Relaxed structures from a DFT study of Os on W's site in free-standing monolayer 2H-WSe2

They can include metastable forms and reference structures, such as a clean host or a free molecule. Learned potentials proposed many of the starting structures, and made any amorphous part.

A slab (OsSe72W35, charge -1, net moment 3 μB), relaxed in r2SCAN+rVV10:
108
Lattice="19.7951 0 0 -9.8975 17.143 0 0 0 19" pbc="T T F"
Se 3.306 1.91 7.835
Se 6.601 1.905 7.836
Se 9.897 1.904 7.836
Se 13.194 1.904 7.836
Se 16.491 1.909 7.836
Se -1.646 4.782 7.819
Se 1.645 4.779 7.821
Se 4.95 4.765 7.836
Se 8.247 4.762 7.836
Se 11.548 4.762 7.836
Se 14.845 4.765 7.836
Se -3.299 7.622 7.836
Se 0 7.629 7.837
Se 3.298 7.621 7.836
Se 6.597 7.621 7.836
Se 9.897 7.621 7.836
Se 13.198 7.621 7.835
Se -4.947 10.476 7.836
Se -1.648 10.478 7.833
Se 1.648 10.478 7.833
Se 4.947 10.477 7.836
Se 8.245 10.476 7.836
Se 11.549 10.476 7.836
Se -6.579 13.328 7.818
Se -3.292 13.33 7.837
Se 0 13.333 7.833
Se 3.292 13.33 7.838
Se 6.58 13.329 7.817
Se 9.898 13.329 7.837
Se -4.936 16.178 7.819
Se -1.649 16.19 7.836
Se 1.649 16.19 7.836
Se 4.935 16.178 7.817
Se -0.002 1.917 7.868
Se -8.242 16.187 7.873
Se 8.249 16.192 7.881
Os 0.013 0.015 9.501
W 3.364 0.012 9.5
W 9.897 0 9.5
W 16.428 0.01 9.5
W 1.689 2.905 9.5
W 4.952 2.86 9.5
W 8.25 2.857 9.5
W 11.545 2.857 9.5
W 14.842 2.86 9.5
W 18.107 2.911 9.499
W -3.291 5.718 9.5
W -0.001 5.722 9.5
W 3.291 5.717 9.5
W 6.599 5.718 9.5
W 9.897 5.715 9.5
W 13.196 5.718 9.5
W -4.949 8.573 9.5
W -1.651 8.578 9.5
W 1.651 8.578 9.5
W 4.948 8.572 9.5
W 8.246 8.571 9.5
W 11.549 8.571 9.5
W -6.591 11.437 9.5
W -3.295 11.425 9.5
W 0 11.429 9.5
W 3.295 11.425 9.5
W 6.591 11.438 9.5
W 9.897 11.425 9.5
W 8.22 14.224 9.5
W 11.576 14.226 9.5
W -4.944 14.283 9.5
W -1.644 14.285 9.5
W 1.644 14.285 9.5
W 4.945 14.284 9.5
W -3.303 17.135 9.5
W 3.303 17.134 9.5
Se -0.002 1.916 11.129
Se -8.243 16.188 11.125
Se 8.252 16.193 11.117
Se 3.306 1.91 11.165
Se 6.601 1.905 11.164
Se 9.897 1.904 11.164
Se 13.194 1.904 11.164
Se 16.491 1.909 11.163
Se -1.646 4.782 11.181
Se 1.646 4.779 11.178
Se 4.95 4.765 11.164
Se 8.247 4.762 11.163
Se 11.548 4.762 11.163
Se 14.845 4.765 11.164
Se -3.299 7.622 11.164
Se 0 7.629 11.163
Se 3.298 7.621 11.164
Se 6.597 7.621 11.164
Se 9.897 7.621 11.163
Se 13.198 7.621 11.164
Se -4.947 10.476 11.164
Se -1.648 10.478 11.167
Se 1.648 10.478 11.167
Se 4.947 10.476 11.164
Se 8.245 10.476 11.164
Se 11.549 10.475 11.163
Se -6.579 13.328 11.182
Se -3.292 13.33 11.163
Se 0 13.333 11.167
Se 3.292 13.33 11.162
Se 6.58 13.329 11.183
Se 9.898 13.329 11.163
Se -4.936 16.179 11.181
Se -1.649 16.191 11.164
Se 1.648 16.19 11.164
Se 4.935 16.178 11.183

A slab (OsSe72W35, charge -1, net moment 1 μB), relaxed in HSE06:
108
Lattice="19.7233 0 0 -9.8616 17.0809 0 0 0 19" pbc="T T F"
Se 3.278 1.898 7.844
Se 6.565 1.893 7.846
Se 9.864 1.89 7.838
Se 13.167 1.884 7.847
Se 0.02 2.051 7.765
Se 4.931 4.747 7.836
Se 8.22 4.734 7.841
Se 11.514 4.73 7.842
Se 14.804 4.734 7.837
Se -1.642 4.792 7.839
Se 1.657 4.799 7.842
Se -3.286 7.605 7.839
Se 0.002 7.623 7.833
Se 3.293 7.614 7.838
Se 6.573 7.583 7.839
Se 9.865 7.575 7.838
Se 13.156 7.576 7.839
Se -4.932 10.435 7.837
Se 4.934 10.445 7.837
Se 8.206 10.413 7.842
Se 11.515 10.41 7.843
Se -1.647 10.451 7.838
Se 1.642 10.452 7.837
Se 9.857 13.21 7.819
Se -6.57 13.269 7.811
Se -3.299 13.289 7.846
Se -0.005 13.29 7.836
Se 3.291 13.285 7.848
Se 6.578 13.288 7.819
Se -4.958 16.129 7.833
Se -1.656 16.131 7.84
Se 1.641 16.129 7.842
Se 4.917 16.103 7.791
Se 16.479 1.885 7.863
Se -8.313 16.114 7.93
Se 8.356 16.19 7.984
Os 0.112 0.347 9.5
W 8.22 2.837 9.5
W 11.511 2.831 9.5
W 14.814 2.844 9.5
W -1.581 2.903 9.5
W 1.636 2.901 9.5
W 4.92 2.854 9.5
W -3.29 5.71 9.5
W 0.002 5.74 9.5
W 3.304 5.722 9.5
W 6.573 5.686 9.5
W 9.866 5.681 9.5
W 13.161 5.68 9.5
W -4.93 8.541 9.5
W 4.935 8.549 9.5
W 8.218 8.518 9.5
W 11.511 8.515 9.5
W -1.642 8.557 9.5
W 1.645 8.56 9.5
W 9.859 11.346 9.5
W -6.564 11.388 9.5
W -3.294 11.386 9.5
W -0.003 11.398 9.5
W 3.288 11.384 9.5
W 6.566 11.397 9.5
W 8.248 14.119 9.5
W 11.488 14.087 9.5
W -4.955 14.236 9.5
W -1.647 14.236 9.5
W 1.636 14.233 9.5
W 4.944 14.243 9.5
W 6.478 17.032 9.5
W -6.58 17.073 9.5
W -3.307 17.069 9.5
W -0.008 17.078 9.5
W 3.304 17.053 9.5
Se 8.356 16.19 11.016
Se 16.479 1.885 11.137
Se -8.313 16.114 11.071
Se 3.278 1.898 11.157
Se 6.565 1.893 11.154
Se 9.864 1.89 11.162
Se 13.167 1.884 11.153
Se 0.019 2.05 11.235
Se 4.931 4.747 11.164
Se 8.22 4.734 11.159
Se 11.514 4.73 11.158
Se 14.804 4.734 11.164
Se -1.642 4.792 11.162
Se 1.657 4.798 11.159
Se -3.286 7.605 11.162
Se 0.002 7.623 11.167
Se 3.293 7.614 11.163
Se 6.573 7.583 11.161
Se 9.865 7.575 11.162
Se 13.156 7.576 11.161
Se -4.932 10.435 11.163
Se 4.934 10.445 11.163
Se 8.206 10.413 11.158
Se 11.515 10.41 11.158
Se -1.647 10.451 11.162
Se 1.642 10.452 11.163
Se 9.857 13.21 11.181
Se -6.57 13.269 11.189
Se -3.299 13.289 11.154
Se -0.005 13.29 11.164
Se 3.291 13.286 11.152
Se 6.578 13.288 11.181
Se -4.958 16.129 11.168
Se -1.656 16.131 11.16
Se 1.641 16.129 11.158
Se 4.917 16.103 11.209

A slab (OsSe72W35, charge -1, net moment 3 μB), relaxed in HSE06:
108
Lattice="19.7233 0 0 -9.8616 17.0809 0 0 0 19" pbc="T T F"
Se 3.296 1.903 7.84
Se 6.579 1.896 7.84
Se 9.862 1.897 7.839
Se 13.145 1.896 7.84
Se 16.429 1.903 7.841
Se 4.932 4.749 7.84
Se 8.218 4.745 7.84
Se 11.506 4.745 7.84
Se 14.792 4.749 7.84
Se -1.641 4.765 7.823
Se 1.641 4.764 7.824
Se -3.287 7.595 7.839
Se 0 7.6 7.84
Se 3.287 7.595 7.839
Se 6.574 7.592 7.839
Se 9.862 7.592 7.84
Se 13.15 7.592 7.839
Se -4.928 10.437 7.839
Se -1.642 10.439 7.837
Se 1.642 10.439 7.837
Se 4.928 10.437 7.839
Se 8.215 10.436 7.84
Se 11.509 10.436 7.84
Se -6.555 13.277 7.823
Se -3.28 13.281 7.841
Se 0 13.283 7.837
Se 3.28 13.281 7.841
Se 6.556 13.277 7.823
Se 9.863 13.276 7.841
Se -4.915 16.12 7.823
Se -1.641 16.13 7.839
Se 1.641 16.13 7.839
Se 4.915 16.119 7.822
Se 0 1.905 7.879
Se -8.213 16.129 7.879
Se 8.215 16.13 7.882
Os 0.004 0.004 9.502
W 3.355 0.011 9.5
W 9.862 -0.001 9.5
W 16.368 0.009 9.5
W 8.222 2.846 9.5
W 11.503 2.846 9.5
W 1.686 2.899 9.5
W 4.937 2.85 9.5
W 14.787 2.85 9.5
W 18.039 2.901 9.5
W -3.279 5.7 9.5
W 0 5.701 9.5
W 3.28 5.7 9.5
W 6.576 5.697 9.5
W 9.862 5.694 9.5
W 13.148 5.697 9.5
W -4.93 8.541 9.5
W -1.645 8.546 9.5
W 1.645 8.546 9.5
W 4.93 8.541 9.5
W 8.216 8.539 9.5
W 11.508 8.538 9.5
W -6.565 11.391 9.5
W -3.283 11.383 9.5
W 0 11.387 9.5
W 3.283 11.383 9.5
W 6.565 11.392 9.5
W 9.862 11.381 9.5
W -4.924 14.23 9.5
W -1.637 14.232 9.5
W 1.638 14.232 9.5
W 4.925 14.231 9.5
W 8.192 14.17 9.5
W 11.532 14.172 9.5
W -3.286 17.071 9.5
W 3.286 17.071 9.5
Se 0 1.904 11.121
Se -8.213 16.13 11.12
Se 8.216 16.131 11.118
Se 3.297 1.903 11.16
Se 6.579 1.896 11.159
Se 9.862 1.897 11.161
Se 13.145 1.896 11.16
Se 16.429 1.903 11.159
Se 4.932 4.749 11.16
Se 8.218 4.745 11.16
Se 11.506 4.745 11.16
Se 14.792 4.749 11.16
Se -1.641 4.765 11.177
Se 1.641 4.764 11.176
Se -3.287 7.595 11.161
Se 0 7.6 11.159
Se 3.287 7.595 11.161
Se 6.574 7.592 11.161
Se 9.862 7.592 11.16
Se 13.15 7.592 11.161
Se -4.927 10.437 11.161
Se -1.642 10.439 11.163
Se 1.642 10.439 11.163
Se 4.928 10.437 11.161
Se 8.215 10.436 11.159
Se 11.509 10.436 11.16
Se -6.555 13.277 11.177
Se -3.28 13.281 11.159
Se 0 13.283 11.163
Se 3.28 13.281 11.159
Se 6.556 13.277 11.177
Se 9.863 13.276 11.159
Se -4.915 16.12 11.177
Se -1.641 16.13 11.161
Se 1.641 16.13 11.161
Se 4.915 16.119 11.178

A slab (OsSe72W35, charge -2), relaxed in r2SCAN+rVV10:
108
Lattice="19.7951 0 0 -9.8975 17.143 0 0 0 19" pbc="T T F"
Se 3.257 1.885 7.846
Se 6.572 1.894 7.841
Se 9.881 1.9 7.837
Se 13.176 1.905 7.838
Se 16.46 1.938 7.831
Se -0.079 1.987 7.84
Se -1.663 4.826 7.799
Se 1.633 4.775 7.836
Se 4.922 4.751 7.841
Se 8.229 4.755 7.84
Se 11.533 4.759 7.836
Se 14.831 4.777 7.84
Se -3.306 7.634 7.836
Se -0.002 7.639 7.839
Se 3.291 7.629 7.833
Se 6.582 7.613 7.837
Se 9.885 7.614 7.837
Se 13.189 7.619 7.835
Se -4.943 10.471 7.836
Se -1.643 10.485 7.834
Se 1.654 10.488 7.833
Se 4.954 10.489 7.84
Se 8.233 10.465 7.837
Se 11.549 10.462 7.84
Se -6.553 13.297 7.799
Se -3.286 13.329 7.839
Se 0.009 13.338 7.833
Se 3.315 13.347 7.846
Se 9.906 13.291 7.83
Se 6.608 13.356 7.811
Se -8.219 16.087 7.839
Se -4.949 16.176 7.835
Se -1.648 16.186 7.833
Se 1.659 16.195 7.84
Se 4.969 16.194 7.812
Se 8.423 16.296 8.003
W 16.426 0.062 9.501
Os 0.329 0.193 9.501
W 4.915 2.842 9.5
W 8.227 2.847 9.5
W 1.594 2.885 9.501
W 11.527 2.856 9.5
W 14.82 2.867 9.5
W 18.029 2.985 9.5
W -3.292 5.735 9.5
W -0.019 5.733 9.5
W 3.283 5.729 9.5
W 6.576 5.707 9.5
W 9.884 5.711 9.499
W 13.178 5.721 9.5
W -1.655 8.587 9.5
W 1.651 8.588 9.5
W 4.939 8.577 9.5
W 8.233 8.561 9.5
W 11.54 8.558 9.499
W 14.839 8.573 9.5
W -6.581 11.432 9.5
W -3.292 11.424 9.5
W 0.007 11.438 9.5
W 3.301 11.434 9.5
W 9.888 11.406 9.5
W 6.596 11.459 9.5
W 11.596 14.127 9.5
W 8.264 14.201 9.5
W -4.946 14.266 9.5
W -1.638 14.285 9.5
W 1.652 14.291 9.5
W 4.978 14.307 9.5
W -6.606 17.087 9.5
W -3.298 17.128 9.5
W -0.004 17.139 9.5
W 3.32 17.133 9.5
Se 8.422 16.296 10.998
Se 3.258 1.885 11.155
Se 6.572 1.895 11.159
Se 9.881 1.9 11.162
Se 13.176 1.905 11.162
Se 16.46 1.939 11.17
Se -0.079 1.987 11.161
Se -1.663 4.826 11.201
Se 1.633 4.775 11.165
Se 4.923 4.751 11.159
Se 8.229 4.755 11.159
Se 11.533 4.76 11.163
Se 14.831 4.778 11.16
Se -3.306 7.634 11.164
Se -0.002 7.639 11.16
Se 3.292 7.63 11.166
Se 6.582 7.613 11.162
Se 9.885 7.614 11.162
Se 13.189 7.619 11.164
Se -4.943 10.471 11.164
Se -1.643 10.485 11.165
Se 1.654 10.488 11.166
Se 4.954 10.489 11.159
Se 8.233 10.465 11.162
Se 11.549 10.461 11.16
Se -6.553 13.297 11.201
Se -3.286 13.329 11.16
Se 0.009 13.338 11.166
Se 3.314 13.347 11.154
Se 9.906 13.29 11.17
Se 6.608 13.356 11.189
Se -8.219 16.087 11.162
Se -4.949 16.176 11.164
Se -1.648 16.186 11.166
Se 1.659 16.195 11.16
Se 4.969 16.194 11.189

A slab (OsSe72W35, charge -2), relaxed in r2SCAN+rVV10:
108
Lattice="19.7951 0 0 -9.8975 17.143 0 0 0 19" pbc="T T F"
Se 8.082 16.007 7.559
Se 6.553 13.26 7.75
Se 9.894 1.9 7.835
Se 13.229 1.9 7.818
Se 16.599 1.9 7.826
Se 8.24 4.749 7.85
Se 11.559 4.748 7.827
Se 14.881 4.754 7.82
Se -3.284 7.632 7.833
Se 6.586 7.599 7.845
Se 9.9 7.596 7.826
Se 13.212 7.602 7.824
Se 8.23 10.433 7.81
Se 11.561 10.446 7.818
Se -4.949 10.48 7.827
Se -1.656 10.491 7.837
Se 1.635 10.48 7.839
Se 4.928 10.456 7.821
Se -6.593 13.338 7.811
Se -0.02 13.34 7.829
Se 3.271 13.317 7.804
Se 9.92 13.256 7.769
Se -3.323 13.352 7.847
Se -1.677 16.199 7.844
Se 1.637 16.187 7.817
Se 4.923 16.166 7.763
Se 3.247 1.925 7.949
Se 6.566 1.908 7.87
Se 0.055 1.983 7.895
Se -1.611 4.788 7.89
Se 1.666 4.813 7.901
Se 4.935 4.757 7.881
Se 0.005 7.642 7.86
Se 3.295 7.633 7.862
Se -5.016 16.216 7.866
Se -8.444 16.188 8.011
W 8.24 14.178 9.358
W 4.944 14.264 9.433
W 6.631 17.075 9.366
W 6.579 -0.001 9.522
W 8.25 2.846 9.513
W 11.566 2.843 9.485
W 14.897 2.846 9.474
W -3.303 5.738 9.505
W 6.598 5.71 9.523
W 9.909 5.7 9.496
W 13.219 5.694 9.486
W 8.248 8.548 9.491
W 11.556 8.546 9.484
W -4.944 8.571 9.49
W -1.652 8.596 9.511
W 1.646 8.599 9.524
W 4.947 8.582 9.512
W -6.595 11.436 9.487
W -3.309 11.435 9.499
W -0.009 11.445 9.501
W 3.293 11.429 9.49
W 6.573 11.406 9.472
W 9.884 11.386 9.464
W 11.527 14.147 9.502
W -4.976 14.296 9.515
W -1.658 14.292 9.502
W 1.641 14.285 9.483
W 0 17.139 9.495
W 3.306 17.124 9.467
W -1.559 2.885 9.563
W 4.946 2.872 9.56
W 1.598 2.985 9.629
W 0.023 5.776 9.556
W 3.316 5.761 9.553
W -6.638 17.106 9.574
Os 0.371 0.475 9.756
Se 8.454 16.234 10.85
Se 16.539 1.813 11.108
Se 13.238 1.886 11.13
Se 11.569 4.744 11.15
Se 13.205 7.602 11.148
Se 8.236 10.457 11.141
Se 11.541 10.457 11.138
Se 3.31 13.346 11.135
Se 6.61 13.341 11.098
Se 9.837 13.281 11.12
Se 1.667 16.188 11.146
Se 5.006 16.173 11.086
Se 3.298 1.924 11.233
Se 6.608 1.898 11.192
Se 9.92 1.896 11.159
Se 14.864 4.734 11.154
Se -1.667 4.822 11.189
Se 4.964 4.78 11.212
Se 8.266 4.755 11.171
Se -3.307 7.64 11.169
Se 6.606 7.623 11.172
Se 9.908 7.606 11.154
Se -0.009 7.681 11.202
Se 3.31 7.674 11.199
Se -4.96 10.475 11.155
Se -1.66 10.503 11.169
Se 1.647 10.512 11.171
Se 4.947 10.494 11.163
Se -6.603 13.305 11.194
Se -3.312 13.34 11.163
Se -0.001 13.349 11.162
Se -8.25 16.108 11.221
Se -4.956 16.186 11.203
Se -1.648 16.192 11.168
Se 1.676 4.889 11.26
Se -0.004 2.172 11.441

A slab (OsSe72W35, charge -2, net moment 2 μB), relaxed in r2SCAN+rVV10:
108
Lattice="19.7951 0 0 -9.8975 17.143 0 0 0 19" pbc="T T F"
Se -8.136 16.12 7.743
Se 3.284 1.89 7.846
Se 6.592 1.901 7.835
Se 9.889 1.901 7.838
Se 13.176 1.903 7.842
Se 16.457 1.925 7.835
Se -1.648 4.772 7.797
Se 1.632 4.767 7.807
Se 4.934 4.753 7.839
Se 8.239 4.761 7.84
Se 11.539 4.764 7.833
Se 14.837 4.777 7.842
Se -3.299 7.616 7.838
Se -0.001 7.612 7.846
Se 3.294 7.613 7.841
Se 6.593 7.618 7.84
Se 9.891 7.622 7.839
Se 13.194 7.623 7.838
Se -4.937 10.467 7.831
Se -1.641 10.471 7.835
Se 1.652 10.473 7.83
Se 4.951 10.482 7.841
Se 8.246 10.487 7.838
Se 11.546 10.477 7.835
Se -6.578 13.311 7.848
Se -3.279 13.319 7.832
Se 0.006 13.326 7.835
Se 3.303 13.335 7.846
Se 6.59 13.347 7.815
Se 9.9 13.343 7.841
Se -4.922 16.178 7.847
Se -1.639 16.181 7.832
Se 1.65 16.189 7.838
Se 4.936 16.182 7.796
Se 8.307 16.265 7.945
Se -0.031 1.808 7.951
W 16.376 0.04 9.5
W 4.943 2.846 9.5
W 1.668 2.918 9.5
W 8.239 2.853 9.5
W 11.529 2.866 9.5
W 14.823 2.868 9.5
W 18.051 2.935 9.5
W -3.273 5.713 9.5
W -0.014 5.691 9.5
W 3.274 5.701 9.5
W 6.584 5.708 9.5
W 9.895 5.713 9.5
W 13.178 5.721 9.5
W -4.947 8.573 9.5
W -1.654 8.573 9.5
W 1.649 8.579 9.5
W 4.944 8.572 9.5
W 8.244 8.581 9.5
W 11.543 8.575 9.5
W -6.583 11.403 9.5
W -3.291 11.417 9.5
W 0.01 11.421 9.5
W 3.292 11.422 9.5
W 9.902 11.432 9.5
W 6.598 11.451 9.5
W 8.219 14.245 9.5
W -8.222 14.303 9.5
W -4.918 14.265 9.5
W -1.639 14.28 9.5
W 1.644 14.285 9.5
W 4.958 14.309 9.5
Os -9.61 16.962 9.5
W -6.606 17.097 9.5
W -3.274 17.138 9.5
W -0.004 17.136 9.5
W 3.311 17.12 9.5
Se -0.031 1.808 11.049
Se 8.307 16.265 11.055
Se 3.284 1.89 11.154
Se 6.592 1.901 11.165
Se 9.889 1.901 11.162
Se 13.176 1.903 11.157
Se 16.457 1.925 11.165
Se -1.649 4.772 11.203
Se 1.632 4.767 11.193
Se 4.934 4.753 11.161
Se 8.239 4.761 11.16
Se 11.539 4.764 11.167
Se 14.837 4.777 11.157
Se -3.299 7.616 11.162
Se -0.001 7.612 11.153
Se 3.294 7.613 11.159
Se 6.593 7.618 11.159
Se 9.891 7.622 11.16
Se 13.194 7.623 11.161
Se -4.937 10.466 11.168
Se -1.641 10.471 11.165
Se 1.652 10.473 11.17
Se 4.951 10.482 11.159
Se 8.246 10.487 11.161
Se 11.546 10.477 11.164
Se -6.578 13.311 11.151
Se -3.279 13.319 11.167
Se 0.006 13.326 11.165
Se 3.303 13.335 11.154
Se 6.59 13.347 11.184
Se 9.9 13.343 11.158
Se -4.922 16.178 11.153
Se -1.639 16.181 11.168
Se 1.65 16.189 11.161
Se 4.936 16.182 11.203
Se -8.136 16.12 11.257

A slab (OsSe72W35, charge -2), relaxed in r2SCAN+rVV10:
108
Lattice="19.7951 0 0 -9.8975 17.143 0 0 0 19" pbc="T T F"
Se -1.654 4.824 7.743
Se -8.16 16.137 7.742
Se 4.892 16.161 7.743
Se 3.293 1.883 7.83
Se 6.595 1.9 7.837
Se 9.895 1.9 7.837
Se 13.193 1.898 7.838
Se 1.62 4.729 7.844
Se 4.932 4.748 7.836
Se 8.244 4.759 7.839
Se 11.549 4.758 7.838
Se 14.849 4.764 7.839
Se -3.302 7.623 7.844
Se 0 7.62 7.842
Se 3.291 7.605 7.844
Se 6.597 7.617 7.844
Se 9.896 7.62 7.839
Se 13.198 7.619 7.837
Se -4.939 10.472 7.827
Se -1.645 10.476 7.834
Se 1.65 10.474 7.829
Se 4.956 10.487 7.844
Se 8.249 10.493 7.836
Se 11.548 10.477 7.837
Se -6.586 13.315 7.847
Se -3.288 13.324 7.836
Se 0.001 13.327 7.834
Se 3.297 13.329 7.842
Se 9.912 13.341 7.825
Se 6.612 13.374 7.846
Se -4.928 16.184 7.845
Se -1.643 16.181 7.827
Se 1.644 16.188 7.844
Se -0.069 1.826 7.936
Se 16.51 1.892 7.897
Se 8.29 16.288 7.941
W 1.653 2.815 9.5
W 4.941 2.845 9.5
W 8.245 2.853 9.5
W 11.54 2.854 9.5
W 14.835 2.86 9.5
W -1.674 3.058 9.5
W -3.258 5.711 9.5
W -0.06 5.705 9.5
W 3.283 5.689 9.5
W 6.585 5.7 9.5
W 9.898 5.711 9.5
W 13.194 5.718 9.5
W -4.952 8.584 9.5
W -1.65 8.58 9.5
W 1.646 8.581 9.5
W 4.946 8.571 9.5
W 8.251 8.586 9.5
W 11.547 8.571 9.5
W -6.582 11.406 9.5
W -3.296 11.42 9.5
W 0.006 11.423 9.5
W 3.288 11.422 9.5
W 9.902 11.438 9.5
W 6.611 11.452 9.5
W -8.228 14.313 9.5
W -4.93 14.272 9.5
W -1.643 14.284 9.5
W 1.64 14.278 9.5
W 4.924 14.34 9.5
W 8.293 14.295 9.5
Os -9.613 16.989 9.5
W -6.614 17.099 9.5
W -3.274 17.137 9.5
W -0.014 17.136 9.5
W 3.322 17.108 9.5
W 6.415 17.056 9.5
Se -0.069 1.826 11.063
Se 16.51 1.892 11.103
Se 8.29 16.288 11.059
Se 3.293 1.883 11.17
Se 6.595 1.9 11.164
Se 9.896 1.9 11.164
Se 13.193 1.898 11.162
Se 1.619 4.729 11.156
Se 4.932 4.748 11.165
Se 8.244 4.759 11.161
Se 11.549 4.758 11.162
Se 14.849 4.764 11.161
Se -3.302 7.623 11.157
Se 0 7.62 11.158
Se 3.291 7.605 11.156
Se 6.597 7.617 11.156
Se 9.896 7.62 11.161
Se 13.198 7.619 11.164
Se -4.94 10.472 11.173
Se -1.645 10.476 11.167
Se 1.65 10.474 11.171
Se 4.956 10.487 11.157
Se 8.249 10.493 11.164
Se 11.547 10.477 11.163
Se -6.587 13.316 11.154
Se -3.288 13.324 11.165
Se 0.001 13.327 11.167
Se 3.298 13.329 11.158
Se 9.912 13.341 11.175
Se 6.612 13.374 11.154
Se -4.928 16.184 11.155
Se -1.643 16.181 11.173
Se 1.644 16.188 11.156
Se -1.654 4.824 11.257
Se -8.16 16.137 11.258
Se 4.893 16.161 11.256

A slab (OsSe72W35, charge +2), relaxed in HSE06:
108
Lattice="19.7233 0 0 -9.8616 17.0809 0 0 0 19" pbc="T T F"
Se 3.288 1.9 7.836
Se 6.576 1.902 7.836
Se 9.862 1.903 7.835
Se 13.148 1.902 7.836
Se 16.436 1.9 7.836
Se 4.933 4.747 7.836
Se 8.219 4.748 7.836
Se 11.504 4.748 7.836
Se 14.79 4.747 7.836
Se -1.642 4.754 7.832
Se 1.642 4.755 7.832
Se -3.289 7.593 7.838
Se 0 7.597 7.836
Se 3.29 7.593 7.838
Se 6.577 7.593 7.835
Se 9.862 7.593 7.836
Se 13.147 7.593 7.835
Se -4.933 10.439 7.838
Se -1.644 10.44 7.837
Se 1.644 10.44 7.837
Se 4.933 10.439 7.838
Se 8.219 10.439 7.836
Se 11.504 10.439 7.836
Se -6.567 13.285 7.832
Se -3.284 13.286 7.837
Se 0 13.288 7.837
Se 3.284 13.286 7.837
Se 6.567 13.285 7.832
Se 9.862 13.287 7.836
Se -4.924 16.129 7.832
Se -1.643 16.137 7.838
Se 1.643 16.137 7.838
Se 4.924 16.129 7.832
Se 0 1.885 7.864
Se -8.23 16.141 7.865
Se 8.23 16.141 7.865
Os 0 0.002 9.5
W 6.57 0.005 9.5
W 9.862 0.007 9.5
W 13.153 0.005 9.5
W 4.93 2.849 9.5
W 8.218 2.85 9.5
W 11.505 2.85 9.5
W 14.794 2.849 9.5
W -1.642 2.859 9.5
W 1.642 2.859 9.5
W 0 5.697 9.5
W 3.288 5.69 9.5
W 6.575 5.696 9.5
W 9.862 5.696 9.5
W 13.148 5.696 9.5
W 16.435 5.69 9.5
W -1.645 8.541 9.5
W 1.645 8.541 9.5
W 4.935 8.54 9.5
W 8.219 8.542 9.5
W 11.505 8.542 9.5
W 14.788 8.54 9.5
W -3.289 11.389 9.5
W 0 11.39 9.5
W 3.289 11.389 9.5
W 6.58 11.392 9.5
W 9.862 11.391 9.5
W 13.144 11.392 9.5
W -8.208 14.232 9.5
W -4.93 14.236 9.5
W -1.644 14.238 9.5
W 1.644 14.238 9.5
W 4.931 14.236 9.5
W 8.208 14.231 9.5
W -6.565 17.077 9.5
W 6.564 17.077 9.5
Se 0 1.885 11.136
Se -8.23 16.141 11.135
Se 8.23 16.141 11.135
Se 3.288 1.9 11.164
Se 6.576 1.902 11.164
Se 9.862 1.903 11.165
Se 13.148 1.902 11.164
Se 16.436 1.9 11.164
Se 4.933 4.747 11.165
Se 8.219 4.747 11.164
Se 11.504 4.748 11.164
Se 14.79 4.747 11.165
Se -1.642 4.754 11.168
Se 1.642 4.755 11.168
Se -3.289 7.593 11.162
Se 0 7.597 11.164
Se 3.29 7.593 11.162
Se 6.577 7.593 11.165
Se 9.862 7.593 11.164
Se 13.147 7.593 11.165
Se -4.933 10.439 11.162
Se -1.644 10.44 11.163
Se 1.644 10.44 11.163
Se 4.933 10.439 11.163
Se 8.219 10.439 11.164
Se 11.504 10.439 11.164
Se -6.567 13.285 11.168
Se -3.284 13.286 11.163
Se 0 13.288 11.163
Se 3.284 13.286 11.163
Se 6.567 13.285 11.168
Se 9.862 13.287 11.164
Se -4.924 16.129 11.168
Se -1.643 16.137 11.162
Se 1.643 16.137 11.162
Se 4.924 16.129 11.168
